Relaxed structures: R-3 ZnPdF6(01-12) on P42/mnm Bi2MgO6(101)

2 cells of ZnPdF6(01-12) on 1 of Bi2MgO6(101), with [2-1-10] along [010]; the film is strained by +1.8% and −0.8% in the plane and −0.1% along its normal. The learned potential PET-MAD placed the film on the substrate, for up to three pairs of terminations. DFT then relaxed up to 6 Å on each side of the interface, with the rest of the substrate held and the rest of the film rigid, and the same atoms of each slab alone.

The interface (24 Bi, 72 F, 12 Mg, 72 O, 12 Pd and 12 Zn atoms), relaxed in r2SCAN+rVV10:
204
Lattice="4.826 0 0 0 10.8912 0 0 0 61.44" pbc="T T F"
O 4.189 9.279 6.834
O 1.123 1.878 6.979
Mg 0.104 0.228 7.319
O 3.939 6.31 8.168
O 3.425 0.867 8.408
Bi 4.743 8.208 8.419
Bi 2.211 2.668 8.461
O 1.532 4.602 8.476
O 1.132 9.967 8.562
O 3.926 3.34 9.541
Bi 4.825 5.258 9.76
O 1.027 7.15 9.872
O 3.432 8.84 9.866
Bi 2.454 10.693 9.951
O 1.424 1.64 10.071
O 3.351 5.902 11.147
O 3.898 0.513 11.234
Mg 4.81 2.365 11.309
Mg 2.415 7.761 11.301
O 0.912 4.215 11.366
O 1.498 9.623 11.461
O 3.368 2.984 12.612
O 3.871 8.429 12.612
Bi 2.413 4.867 12.746
Bi 0 10.312 12.746
O 0.927 1.306 12.848
O 1.486 6.751 12.848
O 3.34 0.062 14.087
O 3.899 5.508 14.087
Bi 2.413 1.947 14.189
Bi 0 7.393 14.189
O 1.458 3.83 14.324
O 0.955 9.275 14.324
O 3.899 2.623 15.513
O 3.34 8.068 15.513
Mg 0 4.476 15.631
Mg 2.413 9.922 15.631
O 1.486 0.883 15.749
O 0.927 6.329 15.749
O 3.368 5.122 16.938
O 3.871 10.568 16.938
Bi 0 1.559 17.073
Bi 2.413 7.005 17.073
O 0.927 3.444 17.175
O 1.486 8.89 17.175
O 3.34 2.201 18.414
O 3.899 7.646 18.414
Bi 2.413 4.085 18.516
Bi 0 9.531 18.516
O 0.955 0.522 18.65
O 1.458 5.968 18.65
O 3.899 4.761 19.84
O 3.34 10.207 19.84
Mg 2.413 1.169 19.957
Mg 0 6.614 19.957
O 1.486 3.022 20.075
O 0.927 8.467 20.075
O 3.871 1.815 21.265
O 3.368 7.261 21.265
Bi 0 3.698 21.399
Bi 2.413 9.143 21.399
O 1.486 0.137 21.501
O 0.927 5.583 21.501
O 3.34 4.339 22.74
O 3.899 9.785 22.74
Bi 0 0.778 22.842
Bi 2.413 6.224 22.842
O 0.955 2.661 22.976
O 1.458 8.107 22.976
O 3.34 1.454 24.166
O 3.899 6.9 24.166
Mg 2.413 3.307 24.284
Mg 0 8.753 24.284
O 1.486 5.16 24.401
O 0.927 10.606 24.401
O 3.871 3.953 25.591
O 3.368 9.399 25.591
Bi 2.413 0.391 25.725
Bi 0 5.836 25.725
O 1.486 2.275 25.827
O 0.927 7.721 25.827
O 3.899 1.032 27.066
O 3.34 6.478 27.066
Bi 0 2.917 27.168
Bi 2.413 8.362 27.168
O 0.914 4.815 27.343
O 1.489 10.244 27.334
O 3.244 3.576 28.402
O 3.962 9.004 28.468
Mg 2.413 5.455 28.62
Mg 0.018 10.88 28.616
O 0.914 1.862 28.708
O 1.501 7.32 28.738
O 3.371 0.611 29.833
O 3.864 6.099 29.932
Bi 2.407 2.515 30.018
Bi 0.019 7.966 30.067
O 1.621 4.454 30.356
O 0.827 9.879 30.393
O 4.101 3.101 31.052
O 3.144 8.555 31.216
Bi 4.742 4.975 31.451
Bi 2.54 10.581 31.471
O 1.518 1.502 31.583
O 0.997 6.838 31.59
Mg 2.606 7.345 32.739
O 3.537 5.598 32.969
O 3.725 10.822 33.048
F 0.044 3.081 33.317
F 4.388 8.175 33.372
F 1.988 8.909 34.07
F 1.492 6.405 34.28
F 1.428 0.882 34.391
F 2.358 3.479 34.356
Zn 3.316 5.123 34.852
Zn 3.191 10.881 34.861
Pd 0.781 2.594 34.982
Pd 0.546 7.966 34.976
F 4.018 1.679 35.556
F 0.122 4.291 35.599
F 3.913 6.935 35.645
F 4.599 9.593 35.578
F 1.516 7.767 36.627
F 1.583 2.202 36.698
F 2.47 5 36.694
F 2.436 10.467 36.689
F 4.735 0.323 37.907
F 3.995 3.125 37.933
F 4.754 5.771 37.936
F 3.976 8.553 37.951
Zn 0.775 2.057 38.48
Pd 3.195 4.784 38.465
Zn 0.787 7.509 38.476
Pd 3.188 10.23 38.459
F 2.399 1.007 39.009
F 1.645 3.789 39.029
F 2.399 6.453 39.009
F 1.645 9.235 39.029
F 3.959 4.546 40.209
F 3.959 9.991 40.209
F 0.012 1.831 40.294
F 0.012 7.277 40.294
F 2.325 2.585 41.473
F 1.568 5.372 41.49
F 2.325 8.031 41.473
F 1.568 10.818 41.49
Pd 0.778 1.593 42.042
Zn 3.188 4.316 42.041
Pd 0.778 7.039 42.042
Zn 3.188 9.761 42.041
F 4.058 0.597 42.608
F 4.812 3.261 42.589
F 4.058 6.043 42.608
F 4.812 8.706 42.589
F 1.546 1.354 43.788
F 1.546 6.799 43.788
F 2.425 4.085 43.874
F 2.425 9.531 43.874
F 3.981 2.18 45.069
F 4.738 4.839 45.052
F 3.981 7.626 45.069
F 4.738 10.285 45.052
Zn 0.775 1.124 45.62
Pd 3.191 3.847 45.622
Zn 0.775 6.569 45.62
Pd 3.191 9.293 45.622
F 2.399 0.069 46.169
F 1.645 2.851 46.188
F 2.399 5.515 46.169
F 1.645 8.297 46.188
F 3.959 3.608 47.368
F 3.959 9.053 47.368
F 0.012 0.893 47.454
F 0.012 6.339 47.454
F 2.325 1.647 48.632
F 1.568 4.434 48.649
F 2.325 7.093 48.632
F 1.568 9.88 48.649
Pd 0.781 0.655 49.191
Zn 3.177 3.374 49.232
Pd 0.781 6.101 49.191
Zn 3.177 8.82 49.232
F 4.804 2.312 49.764
F 4.076 5.095 49.788
F 4.804 7.757 49.764
F 4.076 10.541 49.788
F 1.599 0.414 50.913
F 1.599 5.86 50.913
F 2.438 3.149 51.074
F 2.438 8.595 51.074
F 4.021 1.261 52.362
F 4.699 3.986 52.372
F 4.021 6.706 52.362
F 4.699 9.432 52.372
Zn 0.843 0.221 52.702
Zn 0.843 5.667 52.702
Pd 3.174 2.921 52.891
Pd 3.174 8.367 52.891
F 1.649 1.86 53.428
F 2.305 4.565 53.44
F 1.649 7.305 53.428
F 2.305 10.011 53.44
F 3.883 2.721 54.596
F 3.883 8.167 54.596

The strained slab of R-3 ZnPdF6(01-12) alone (72 F, 12 Pd and 12 Zn atoms), relaxed in r2SCAN+rVV10:
96
Lattice="4.826 0 0 0 10.8912 0 0 0 34.56" pbc="T T F"
F 0.082 2.732 6.518
F 0.083 8.177 6.518
F 1.654 0.888 7.676
F 2.313 3.582 7.701
F 1.654 6.332 7.675
F 2.314 9.027 7.701
Pd 0.785 2.527 8.227
Pd 0.786 7.972 8.228
Zn 3.115 5.229 8.419
Zn 3.115 10.675 8.419
F 4.081 1.469 8.737
F 4.762 4.184 8.748
F 4.082 6.914 8.737
F 4.762 9.629 8.748
F 1.514 2.293 10.04
F 1.515 7.738 10.041
F 2.36 5.026 10.206
F 2.36 10.472 10.206
F 4.708 0.35 11.332
F 4.708 5.795 11.332
F 3.981 3.145 11.358
F 3.981 8.59 11.358
Zn 0.781 2.075 11.876
Pd 3.178 4.796 11.925
Zn 0.781 7.521 11.876
Pd 3.178 10.242 11.925
F 2.393 1.018 12.459
F 1.639 3.8 12.478
F 2.393 6.464 12.459
F 1.639 9.246 12.478
F 0.006 1.843 13.744
F 3.953 4.557 13.658
F 0.006 7.288 13.744
F 3.953 10.003 13.658
F 2.32 2.597 14.922
F 1.562 5.383 14.939
F 2.32 8.042 14.922
F 1.562 10.829 14.939
Pd 0.772 1.605 15.491
Zn 3.183 4.327 15.49
Pd 0.772 7.05 15.491
Zn 3.183 9.772 15.49
F 4.806 3.272 16.038
F 4.806 8.718 16.038
F 4.052 0.609 16.058
F 4.052 6.054 16.058
F 1.54 1.365 17.238
F 1.54 6.811 17.238
F 2.419 4.096 17.323
F 2.419 9.542 17.323
F 3.975 2.192 18.519
F 4.733 4.85 18.502
F 3.975 7.637 18.519
F 4.733 10.296 18.502
Zn 0.77 1.135 19.07
Pd 3.185 3.858 19.071
Zn 0.77 6.581 19.07
Pd 3.185 9.304 19.071
F 2.393 0.08 19.618
F 1.639 2.862 19.637
F 2.393 5.526 19.618
F 1.639 8.308 19.637
F 3.953 3.619 20.817
F 3.953 9.064 20.817
F 0.006 0.905 20.903
F 0.006 6.35 20.903
F 2.32 1.659 22.081
F 1.562 4.445 22.099
F 2.32 7.104 22.081
F 1.562 9.891 22.099
Pd 0.775 0.667 22.641
Pd 0.775 6.112 22.641
Zn 3.171 3.386 22.681
Zn 3.171 8.831 22.681
F 4.798 2.323 23.214
F 4.07 5.107 23.237
F 4.798 7.769 23.214
F 4.07 10.552 23.237
F 1.593 0.425 24.362
F 1.593 5.871 24.362
F 2.432 3.16 24.524
F 2.432 8.606 24.524
F 4.016 1.272 25.811
F 4.693 3.998 25.822
F 4.016 6.717 25.811
F 4.693 9.443 25.822
Zn 0.837 0.233 26.151
Zn 0.837 5.678 26.151
Pd 3.168 2.932 26.34
Pd 3.168 8.378 26.34
F 1.643 1.871 26.877
F 2.299 4.576 26.889
F 1.643 7.317 26.877
F 2.299 10.022 26.889
F 3.877 2.733 28.045
F 3.877 8.178 28.045

The interface (24 Bi, 72 F, 12 Mg, 72 O, 12 Pd and 12 Zn atoms), relaxed in r2SCAN+rVV10:
204
Lattice="4.826 0 0 0 10.8912 0 0 0 61.44" pbc="T T F"
O 4.08 1.371 6.944
O 3.162 6.817 6.946
O 1.143 4.669 7.024
O 1.264 10.111 7.022
Bi 0.09 3.08 7.418
Bi 2.325 8.527 7.418
Mg 0.045 0.154 8.55
Mg 2.367 5.6 8.548
O 3.429 3.827 8.636
O 3.806 9.275 8.643
O 1.087 1.927 8.809
O 1.323 7.371 8.804
O 3.442 0.859 10.005
O 3.798 6.303 10.004
O 1.396 4.546 10.119
O 1.015 9.992 10.123
Bi 2.447 2.72 10.16
Bi 4.793 8.164 10.159
O 3.877 3.389 11.498
O 3.365 8.834 11.501
Bi 4.825 5.257 11.551
Bi 2.416 10.703 11.552
O 1.462 1.679 11.698
O 0.951 7.125 11.699
O 3.899 0.484 12.879
O 3.34 5.93 12.879
Mg 0 2.338 12.997
Mg 2.413 7.783 12.997
O 0.927 4.191 13.115
O 1.486 9.636 13.115
O 3.368 2.984 14.304
O 3.871 8.429 14.304
Bi 2.413 4.867 14.438
Bi 0 10.312 14.438
O 0.927 1.306 14.541
O 1.486 6.751 14.541
O 3.34 0.062 15.779
O 3.899 5.508 15.779
Bi 2.413 1.947 15.882
Bi 0 7.393 15.882
O 1.458 3.83 16.016
O 0.955 9.275 16.016
O 3.899 2.623 17.205
O 3.34 8.068 17.205
Mg 0 4.476 17.323
Mg 2.413 9.922 17.323
O 1.486 0.883 17.441
O 0.927 6.329 17.441
O 3.368 5.122 18.631
O 3.871 10.568 18.631
Bi 0 1.559 18.765
Bi 2.413 7.005 18.765
O 0.927 3.444 18.867
O 1.486 8.89 18.867
O 3.34 2.201 20.106
O 3.899 7.646 20.106
Bi 2.413 4.085 20.208
Bi 0 9.531 20.208
O 0.955 0.522 20.342
O 1.458 5.968 20.342
O 3.899 4.761 21.532
O 3.34 10.207 21.532
Mg 2.413 1.169 21.649
Mg 0 6.614 21.649
O 1.486 3.022 21.767
O 0.927 8.467 21.767
O 3.871 1.815 22.957
O 3.368 7.261 22.957
Bi 0 3.698 23.091
Bi 2.413 9.143 23.091
O 1.486 0.137 23.193
O 0.927 5.583 23.193
O 3.34 4.339 24.432
O 3.899 9.785 24.432
Bi 0 0.778 24.534
Bi 2.413 6.224 24.534
O 0.955 2.661 24.668
O 1.458 8.107 24.668
O 3.34 1.454 25.858
O 3.899 6.9 25.858
Mg 2.413 3.307 25.976
Mg 0 8.753 25.976
O 1.486 5.16 26.094
O 0.927 10.606 26.094
O 3.898 3.97 27.245
O 3.364 9.404 27.296
Bi 2.398 0.384 27.416
Bi 0.004 5.844 27.423
O 1.468 2.262 27.465
O 0.93 7.721 27.53
O 3.85 1.063 28.736
Bi 0.032 2.931 28.802
O 3.38 6.503 28.815
Bi 2.415 8.356 28.86
O 0.997 4.809 28.984
O 1.453 10.223 29.041
O 3.424 3.63 30.092
O 3.884 9.054 30.217
Mg 4.708 0.03 30.285
O 0.978 1.771 30.272
Mg 2.404 5.413 30.442
O 1.521 7.344 30.48
Bi 2.488 2.429 31.52
O 3.484 0.774 31.707
O 3.875 6.024 31.72
Bi 4.696 7.777 31.665
O 1.624 4.117 32.015
O 0.38 9.414 32.681
F 1.47 6.764 33.063
F 1.211 1.404 33.198
F 3.63 2.34 34.124
F 3.739 7.679 34.182
F 3.079 4.979 34.272
F 2.998 10.487 34.307
Zn 4.738 9.462 34.572
Pd 2.177 1.237 34.838
Zn 4.625 3.957 34.837
Pd 2.24 6.639 34.797
F 1.355 2.909 35.346
F 0.702 5.629 35.35
F 1.41 8.282 35.311
F 0.706 0.206 35.457
F 3.059 1.063 36.532
F 3.044 6.462 36.534
F 3.865 3.732 36.645
F 3.993 9.194 36.554
F 0.664 1.847 37.815
F 1.396 4.506 37.793
F 0.663 7.289 37.797
F 1.43 9.935 37.796
Pd 4.695 8.953 38.332
Zn 2.283 0.773 38.359
Pd 4.684 3.506 38.363
Zn 2.277 6.237 38.359
F 3.145 2.511 38.914
F 3.898 5.174 38.895
F 3.145 7.956 38.914
F 3.898 10.62 38.895
F 0.633 3.267 40.094
F 0.633 8.713 40.094
F 1.512 0.553 40.18
F 1.512 5.999 40.18
F 3.825 1.307 41.358
F 3.068 4.094 41.375
F 3.825 6.753 41.358
F 3.068 9.539 41.375
Pd 2.277 0.315 41.928
Zn 4.688 3.037 41.926
Pd 2.277 5.761 41.928
Zn 4.688 8.483 41.926
F 1.485 1.982 42.475
F 0.732 4.764 42.494
F 1.485 7.428 42.475
F 0.732 10.21 42.494
F 3.046 0.075 43.674
F 3.046 5.521 43.674
F 3.925 2.807 43.76
F 3.925 8.252 43.76
F 1.412 3.561 44.938
F 1.412 9.006 44.938
F 0.655 0.902 44.955
F 0.655 6.347 44.955
Pd 4.691 2.569 45.507
Zn 2.275 5.291 45.506
Pd 4.691 8.014 45.507
Zn 2.275 10.736 45.506
F 3.145 1.573 46.074
F 3.898 4.236 46.054
F 3.145 7.018 46.074
F 3.898 9.682 46.054
F 0.633 2.329 47.254
F 1.512 5.061 47.339
F 0.633 7.775 47.254
F 1.512 10.506 47.339
F 3.825 0.369 48.518
F 3.068 3.156 48.535
F 3.825 5.815 48.518
F 3.068 8.601 48.535
Zn 4.676 2.096 49.117
Pd 2.28 4.823 49.077
Zn 4.676 7.541 49.117
Pd 2.28 10.268 49.077
F 1.478 1.033 49.65
F 1.478 6.479 49.65
F 0.749 3.817 49.673
F 0.749 9.263 49.673
F 3.098 4.581 50.798
F 3.098 10.027 50.798
F 3.938 1.871 50.96
F 3.938 7.316 50.96
F 0.695 5.428 52.247
F 0.695 10.873 52.247
F 1.372 2.708 52.258
F 1.372 8.153 52.258
Zn 2.342 4.388 52.587
Zn 2.342 9.834 52.587
Pd 4.674 1.643 52.776
Pd 4.674 7.088 52.776
F 3.149 0.581 53.313
F 3.804 3.287 53.325
F 3.149 6.027 53.313
F 3.804 8.732 53.325
F 0.557 1.443 54.482
F 0.557 6.888 54.482
